Relaxed structures from a DFT study of CH2CHOH adsorbed on Ni(111)

They can include metastable forms and reference structures, such as a clean host or a free molecule. Learned potentials proposed many of the starting structures, and made any amorphous part.

A slab (C2H4Ni64O, net moment 39 μB), relaxed in rev-vdW-DF2 with the first 32 atoms held:
71
Lattice="9.8909 0 0 -4.9455 8.5658 0 0 0 22.5" pbc="T T F"
Ni 0 0 6
Ni 2.473 0 6
Ni 4.946 0 6
Ni 7.418 0 6
Ni -1.236 2.141 6
Ni 1.236 2.141 6
Ni 3.709 2.141 6
Ni 6.182 2.141 6
Ni -2.473 4.283 6
Ni 0 4.283 6
Ni 2.473 4.283 6
Ni 4.946 4.283 6
Ni -3.709 6.424 6
Ni -1.236 6.424 6
Ni 1.236 6.424 6
Ni 3.709 6.424 6
Ni 0 1.428 8.019
Ni 2.473 1.428 8.019
Ni 4.946 1.428 8.019
Ni 7.418 1.428 8.019
Ni -1.236 3.569 8.019
Ni 1.236 3.569 8.019
Ni 3.709 3.569 8.019
Ni 6.182 3.569 8.019
Ni -2.473 5.71 8.019
Ni 0 5.71 8.019
Ni 2.473 5.71 8.019
Ni 4.946 5.71 8.019
Ni -3.709 7.852 8.019
Ni -1.236 7.852 8.019
Ni 1.236 7.852 8.019
Ni 3.709 7.852 8.019
Ni 1.237 0.708 10.021
Ni 3.717 0.709 10.025
Ni 6.192 0.712 10.026
Ni 8.66 0.706 10.018
Ni 0.004 2.858 10.033
Ni 2.479 2.852 10.029
Ni 4.954 2.851 10.024
Ni 7.423 2.876 10.048
Ni -1.232 4.995 10.046
Ni 3.715 4.995 10.024
Ni 6.195 4.992 10.037
Ni -2.468 7.13 10.031
Ni -0.005 7.128 10.044
Ni 2.478 7.133 10.026
Ni 4.966 7.123 10.048
Ni 1.23 4.988 10.05
Ni 2.474 0.035 12.006
Ni 4.962 0.014 12.023
Ni 1.25 2.128 12.019
Ni 3.719 2.139 12.029
Ni 6.184 2.127 12.022
Ni 8.659 2.099 11.993
Ni 2.492 4.277 12.028
Ni 4.93 4.266 12.007
Ni 1.259 6.431 12.022
Ni 3.714 6.419 12.027
Ni -4.939 8.561 12.026
Ni 2.482 8.558 12.028
Ni 0.04 4.264 12.077
Ni 7.427 4.25 12.138
Ni 6.183 6.419 12.07
Ni -1.221 6.47 12.061
C -2.33 5.714 13.722
C -2.022 4.338 14.032
H -1.48 6.417 13.959
H -3.275 6.104 14.147
O -0.646 4.109 14.271
H -0.5 3.144 14.377
H 7.198 3.728 14.646

A slab (C2H4Ni64O, net moment 39 μB), relaxed in rev-vdW-DF2 with the first 32 atoms held:
71
Lattice="9.8909 0 0 -4.9455 8.5658 0 0 0 22.5" pbc="T T F"
Ni 0 0 6
Ni 2.473 0 6
Ni 4.946 0 6
Ni 7.418 0 6
Ni -1.236 2.141 6
Ni 1.236 2.141 6
Ni 3.709 2.141 6
Ni 6.182 2.141 6
Ni -2.473 4.283 6
Ni 0 4.283 6
Ni 2.473 4.283 6
Ni 4.946 4.283 6
Ni -3.709 6.424 6
Ni -1.236 6.424 6
Ni 1.236 6.424 6
Ni 3.709 6.424 6
Ni 0 1.428 8.019
Ni 2.473 1.428 8.019
Ni 4.946 1.428 8.019
Ni 7.418 1.428 8.019
Ni -1.236 3.569 8.019
Ni 1.236 3.569 8.019
Ni 3.709 3.569 8.019
Ni 6.182 3.569 8.019
Ni -2.473 5.71 8.019
Ni 0 5.71 8.019
Ni 2.473 5.71 8.019
Ni 4.946 5.71 8.019
Ni -3.709 7.852 8.019
Ni -1.236 7.852 8.019
Ni 1.236 7.852 8.019
Ni 3.709 7.852 8.019
Ni 1.242 0.705 10.032
Ni 3.704 0.703 10.044
Ni 6.188 0.708 10.026
Ni 8.675 0.698 10.048
Ni 0.002 2.849 10.021
Ni 2.482 2.85 10.025
Ni 7.424 2.847 10.018
Ni 4.956 2.853 10.027
Ni -1.232 4.999 10.033
Ni 1.243 4.993 10.029
Ni 3.718 4.992 10.024
Ni 6.188 5.017 10.048
Ni -2.468 7.136 10.046
Ni -0.006 7.129 10.05
Ni 2.48 7.136 10.024
Ni 4.96 7.133 10.037
Ni 4.969 0.006 12.022
Ni -1.229 2.135 12.026
Ni 6.192 2.133 12.028
Ni 1.238 2.175 12.006
Ni 3.726 2.155 12.023
Ni 7.424 4.24 11.993
Ni 0.015 4.268 12.018
Ni 2.483 4.28 12.029
Ni 4.948 4.268 12.022
Ni 1.257 6.417 12.028
Ni 3.695 6.407 12.007
Ni 2.478 8.56 12.027
Ni 2.488 0.044 12.061
Ni -1.194 6.404 12.076
Ni 6.193 6.391 12.139
Ni 4.947 8.559 12.07
C -3.559 7.849 13.726
C -3.246 6.474 14.033
H -2.712 8.555 13.961
H -4.505 8.234 14.153
O -1.869 6.249 14.266
H -1.72 5.285 14.374
H 5.978 5.86 14.647

A slab (C2H4Ni64O, net moment 39.2 μB), relaxed in rev-vdW-DF2 with the first 32 atoms held:
71
Lattice="9.8909 0 0 -4.9455 8.5658 0 0 0 22.5" pbc="T T F"
Ni 0 0 6
Ni 2.473 0 6
Ni 4.946 0 6
Ni 7.418 0 6
Ni -1.236 2.141 6
Ni 1.236 2.141 6
Ni 3.709 2.141 6
Ni 6.182 2.141 6
Ni -2.473 4.283 6
Ni 0 4.283 6
Ni 2.473 4.283 6
Ni 4.946 4.283 6
Ni -3.709 6.424 6
Ni -1.236 6.424 6
Ni 1.236 6.424 6
Ni 3.709 6.424 6
Ni 0 1.428 8.019
Ni 2.473 1.428 8.019
Ni 4.946 1.428 8.019
Ni 7.418 1.428 8.019
Ni -1.236 3.569 8.019
Ni 1.236 3.569 8.019
Ni 3.709 3.569 8.019
Ni 6.182 3.569 8.019
Ni -2.473 5.71 8.019
Ni 0 5.71 8.019
Ni 2.473 5.71 8.019
Ni 4.946 5.71 8.019
Ni -3.709 7.852 8.019
Ni -1.236 7.852 8.019
Ni 1.236 7.852 8.019
Ni 3.709 7.852 8.019
Ni 1.243 0.711 10.023
Ni 3.711 0.706 10.028
Ni 6.182 0.709 10.023
Ni 8.658 0.708 10.023
Ni 0.004 2.852 10.029
Ni 2.48 2.852 10.028
Ni 4.953 2.865 10.047
Ni 7.42 2.852 10.018
Ni -1.229 4.997 10.016
Ni 1.243 4.996 10.027
Ni 3.723 4.992 10.042
Ni -0.002 7.134 10.032
Ni 2.483 7.134 10.027
Ni 6.183 5.009 10.065
Ni -2.484 7.124 10.054
Ni 4.967 7.126 10.053
Ni -0.008 0.029 12.003
Ni 2.483 0.011 12.019
Ni 7.417 0 12.025
Ni -1.229 2.136 12.029
Ni 1.241 2.143 12.026
Ni 3.709 2.128 12.024
Ni 6.198 2.124 12.019
Ni -2.428 4.245 11.984
Ni 0.012 4.278 12.026
Ni 2.462 4.276 12.021
Ni -1.22 6.415 12.022
Ni 1.239 6.422 12.027
Ni 3.692 6.438 12.009
Ni 0.008 8.564 12.027
Ni 4.94 4.255 12.084
Ni -3.7 6.44 12.231
C 5.482 6.001 14.104
C -3.141 6.61 14.183
H 6.146 4.161 14.269
O 5.277 4.628 14.281
H 4.565 6.544 14.353
H -2.269 6.011 14.467
H -3.099 7.659 14.489

A slab (C2H4Ni64O, net moment 39 μB), relaxed in rev-vdW-DF2 with the first 32 atoms held:
71
Lattice="9.8909 0 0 -4.9455 8.5658 0 0 0 22.5" pbc="T T F"
Ni 0 0 6
Ni 2.473 0 6
Ni 4.946 0 6
Ni 7.418 0 6
Ni -1.236 2.141 6
Ni 1.236 2.141 6
Ni 3.709 2.141 6
Ni 6.182 2.141 6
Ni -2.473 4.283 6
Ni 0 4.283 6
Ni 2.473 4.283 6
Ni 4.946 4.283 6
Ni -3.709 6.424 6
Ni -1.236 6.424 6
Ni 1.236 6.424 6
Ni 3.709 6.424 6
Ni 0 1.428 8.019
Ni 2.473 1.428 8.019
Ni 4.946 1.428 8.019
Ni 7.418 1.428 8.019
Ni -1.236 3.569 8.019
Ni 1.236 3.569 8.019
Ni 3.709 3.569 8.019
Ni 6.182 3.569 8.019
Ni -2.473 5.71 8.019
Ni 0 5.71 8.019
Ni 2.473 5.71 8.019
Ni 4.946 5.71 8.019
Ni -3.709 7.852 8.019
Ni -1.236 7.852 8.019
Ni 1.236 7.852 8.019
Ni 3.709 7.852 8.019
Ni 1.241 0.709 10.024
Ni 3.717 0.708 10.024
Ni 6.188 0.706 10.026
Ni 8.663 0.713 10.024
Ni 2.478 2.851 10.028
Ni 4.954 2.85 10.024
Ni 7.424 2.865 10.042
Ni -1.232 4.992 10.046
Ni 1.235 4.992 10.037
Ni 3.713 4.999 10.019
Ni 6.19 4.999 10.028
Ni -2.46 7.128 10.039
Ni -0.013 7.122 10.049
Ni 2.479 7.136 10.022
Ni 4.969 7.13 10.046
Ni 0.005 2.868 10.053
Ni 0.007 0.001 12.026
Ni 2.48 0.02 12.007
Ni 4.957 0.004 12.022
Ni 7.432 0 12.027
Ni 1.251 2.127 12.027
Ni 3.716 2.131 12.028
Ni 6.176 2.117 12.023
Ni 8.659 2.122 12.02
Ni 2.497 4.275 12.016
Ni 4.915 4.264 12.003
Ni 1.275 6.444 12.003
Ni 3.719 6.423 12.022
Ni 7.37 4.244 12.054
Ni 0.044 4.267 12.091
Ni -3.702 6.427 12.073
Ni -1.204 6.423 12.137
C -2.461 5.59 13.734
H 7.148 4.52 13.957
C -1.073 5.904 13.998
O -0.185 4.794 14.179
H -3.212 6.267 14.182
H -0.694 4.018 14.499
H -0.779 6.748 14.63

A slab (C2H4Ni64O, net moment 38.9 μB), relaxed in rev-vdW-DF2 with the first 32 atoms held:
71
Lattice="9.8909 0 0 -4.9455 8.5658 0 0 0 22.5" pbc="T T F"
Ni 0 0 6
Ni 2.473 0 6
Ni 4.946 0 6
Ni 7.418 0 6
Ni -1.236 2.141 6
Ni 1.236 2.141 6
Ni 3.709 2.141 6
Ni 6.182 2.141 6
Ni -2.473 4.283 6
Ni 0 4.283 6
Ni 2.473 4.283 6
Ni 4.946 4.283 6
Ni -3.709 6.424 6
Ni -1.236 6.424 6
Ni 1.236 6.424 6
Ni 3.709 6.424 6
Ni 0 1.428 8.019
Ni 2.473 1.428 8.019
Ni 4.946 1.428 8.019
Ni 7.418 1.428 8.019
Ni -1.236 3.569 8.019
Ni 1.236 3.569 8.019
Ni 3.709 3.569 8.019
Ni 6.182 3.569 8.019
Ni -2.473 5.71 8.019
Ni 0 5.71 8.019
Ni 2.473 5.71 8.019
Ni 4.946 5.71 8.019
Ni -3.709 7.852 8.019
Ni -1.236 7.852 8.019
Ni 1.236 7.852 8.019
Ni 3.709 7.852 8.019
Ni 1.241 0.713 10.024
Ni 3.712 0.716 10.018
Ni 6.196 0.709 10.041
Ni 8.655 0.709 10.04
Ni 4.964 2.842 10.049
Ni 7.423 2.845 10.037
Ni 2.477 2.854 10.029
Ni -1.228 4.991 10.026
Ni 1.244 4.996 10.03
Ni 3.712 4.995 10.029
Ni 6.184 4.99 10.025
Ni -2.467 7.135 10.03
Ni 0.009 7.132 10.02
Ni 4.949 7.132 10.021
Ni -0.01 2.841 10.052
Ni 2.479 7.161 10.062
Ni 1.254 2.137 12.027
Ni 3.706 2.136 12.028
Ni -2.467 4.313 12.006
Ni 0.011 4.287 12.027
Ni 2.479 4.278 12.03
Ni 4.949 4.283 12.026
Ni -3.7 6.42 12.026
Ni -1.229 6.422 12.027
Ni 1.237 6.412 12.025
Ni 3.726 6.406 12.023
Ni -4.905 8.545 11.997
Ni -2.464 8.562 12.029
Ni -0.029 8.551 11.984
Ni -1.215 2.148 12.077
Ni 6.172 2.143 12.077
Ni 2.487 8.535 12.177
C 7.442 1.426 13.701
H 6.553 2.014 14.044
H 8.386 1.984 13.964
C 7.469 0.055 14.178
H 0.623 8.347 14.396
H 3.461 8.215 14.568
O 1.463 8.032 14.804
